Relaxed surfaces of PdBiTe (P213)

Miller indices refer to the conventional cell with roughly a = 6.7 Å. A slab's termination, or an adsorbate's site, needn't be the most stable one. Unless it was free, the lattice is the bulk crystal's, which may come from another functional.

A (100) slab (8 Bi, 8 Pd and 8 Te atoms), relaxed in r2SCAN:
24
Lattice="6.7242 0 0 0 6.7242 0 0 0 26.3018" pbc="T T F"
Te 2.522 2.351 7.274
Bi 1.073 5.567 7.315
Pd 3.393 6.662 8.264
Pd 0.174 3.22 8.358
Te 5.962 0.713 8.801
Bi 4.27 4.121 8.88
Bi 2.476 1.034 10.627
Te 0.891 4.368 10.684
Pd 6.703 0.121 11.454
Pd 3.354 3.531 11.5
Bi 5.867 2.631 12.326
Te 4.207 6.021 12.328
Te 2.517 2.659 13.974
Bi 0.857 5.993 13.976
Pd 3.37 0.169 14.802
Pd 0.021 3.483 14.848
Te 5.833 1.006 15.618
Bi 4.248 4.396 15.674
Bi 2.454 0.759 17.422
Te 0.762 4.075 17.501
Pd 6.55 6.582 17.944
Pd 3.331 3.3 18.037
Bi 5.651 2.205 18.986
Te 4.202 5.713 19.028

A (210) slab (16 Bi, 16 Pd and 16 Te atoms), relaxed in r2SCAN:
48
Lattice="6.7242 0 0 0 15.0358 0 0 0 26.4679" pbc="T T F"
Te 6.195 14.524 8.126
Te 4.451 10.865 8.389
Te 1.918 2.24 8.513
Bi 5.17 3.181 8.494
Bi 4.034 7.026 8.58
Pd 3.905 0.582 8.71
Te 0.331 5.931 8.91
Pd 0.145 12.032 8.893
Bi 1.154 9.456 9.069
Pd 2.872 4.659 9.237
Bi 2.683 13.131 9.16
Pd 6.596 1.429 10.172
Pd 3.577 9.064 10.354
Bi 4.17 0.97 11.382
Te 4.367 4.825 11.39
Te 6.086 8.725 11.368
Bi 5.85 12.37 11.384
Pd 0.079 6.072 11.653
Bi 0.981 3.387 11.843
Pd 3.322 13.427 11.834
Bi 2.644 7.13 12.126
Te 0.816 14.719 12.055
Te 2.608 10.855 12.232
Pd 3.437 2.996 13.18
Pd 0.075 10.536 13.288
Te 5.97 2.677 14.236
Bi 6.006 6.402 14.342
Te 4.179 13.849 14.412
Pd 6.684 0.105 14.633
Bi 4.343 10.145 14.625
Pd 3.441 7.46 14.815
Bi 2.487 1.162 15.083
Te 2.724 4.808 15.1
Te 1.005 8.708 15.078
Bi 0.808 12.562 15.086
Pd 0.215 4.468 16.114
Pd 3.234 12.103 16.296
Pd 6.234 8.873 17.231
Bi 6.045 0.401 17.307
Bi 4.516 4.077 17.399
Pd 3.507 1.5 17.575
Te 3.693 7.601 17.558
Pd 0.543 12.95 17.758
Bi 0.672 6.506 17.888
Bi 1.808 10.351 17.974
Te 5.28 11.293 17.955
Te 1.089 2.668 18.079
Te 2.833 14.044 18.342

A (211) slab (16 Bi, 16 Pd and 16 Te atoms), relaxed in r2SCAN with the first 20 atoms held:
48
Lattice="9.5095 0 0 0 11.6467 0 0 0 25.3837" pbc="T T F"
Te 5.949 2.429 10.646
Pd 7.099 0.013 11.348
Te 2.377 4.36 11.329
Bi 2.377 7.344 11.329
Te 4.755 10.193 11.322
Pd 2.377 11.606 11.329
Bi 0 1.434 11.389
Te 5.937 6.311 12.019
Bi 8.268 9.199 11.985
Pd 0.033 3.896 12.72
Pd 4.755 3.896 12.663
Bi 3.619 1.434 13.357
Te 1.195 10.193 13.391
Te 7.132 0.478 14.074
Bi 7.132 3.461 14.074
Te 0 6.311 14.067
Pd 7.132 7.724 14.074
Pd 2.345 7.778 14.093
Bi 4.755 9.199 14.135
Bi 3.513 5.317 14.73
Bi 3.614 8.326 7.693
Te 1.255 6.54 7.758
Te 9.371 3.091 7.938
Bi 4.708 5.415 8.43
Te 7.187 8.36 8.579
Pd 2.223 4.215 8.741
Bi 7.311 11.332 8.676
Pd 0.321 0.708 8.804
Pd 7.023 3.964 8.82
Te 1.421 10.044 9.209
Bi 3.236 1.646 9.26
Pd 0.014 7.778 9.898
Pd 4.812 7.731 10.041
Bi 8.407 5.356 10.634
Te 1.101 2.323 14.708
Pd 9.481 11.578 15.364
Pd 4.777 0.111 15.473
Te 6.001 6.15 16.197
Bi 8.461 9.08 16.197
Pd 2.381 3.65 16.507
Pd 7.169 3.67 16.737
Pd 5.789 8.775 16.674
Bi 0.059 5.045 16.795
Te 2.889 8.379 16.816
Bi 2.374 11.258 16.831
Te 4.727 2.493 16.945
Bi 8.408 1.292 17.503
Te 6.092 11.085 17.84
